Relaxed structures from a DFT study of the gas-phase abstraction Ir(acac)(cod) + OH → Ir(cyclo[CH2CH2CHCHCH2CHCHCH])(acac) + H2O; acac: acetylacetonate, cod: 1,5-cyclooctadiene

They can include metastable forms and fragments. Learned potentials proposed many of the starting structures.

The reactants' complex (13 C, 20 H, 1 Ir and 3 O atoms, doublet), relaxed in ωB97X-D3(BJ):
37
pbc="F F F"
Ir 0.121 0.008 0.05
C -4.096 0.933 0.407
H -3.954 1.952 0.798
H -4.926 0.93 -0.311
H -4.347 0.287 1.261
C -2.8 0.459 -0.204
O -1.817 0.443 0.613
C -2.777 0.081 -1.553
H -3.712 0.183 -2.104
C -1.687 -0.467 -2.259
C -1.872 -0.855 -3.706
H -1.267 -0.172 -4.323
H -1.484 -1.872 -3.864
H -2.92 -0.8 -4.029
O -0.525 -0.688 -1.798
C 0.457 -0.422 2.067
H -0.513 -0.47 2.576
C 0.932 0.891 1.76
H 0.288 1.721 2.075
C 2.413 1.232 1.609
H 2.582 2.262 1.957
H 3.01 0.59 2.276
C 2.884 1.109 0.147
H 3.968 0.903 0.093
H 2.706 2.065 -0.364
C 2.106 0.065 -0.631
H 2.064 0.234 -1.712
C 1.817 -1.243 -0.165
H 1.562 -1.983 -0.933
C 2.365 -1.8 1.146
H 3.314 -1.298 1.388
H 2.611 -2.864 1.011
C 1.347 -1.635 2.282
H 0.694 -2.522 2.316
H 1.845 -1.577 3.268
O 0.083 1.882 -0.853
H -0.473 2.437 -0.292
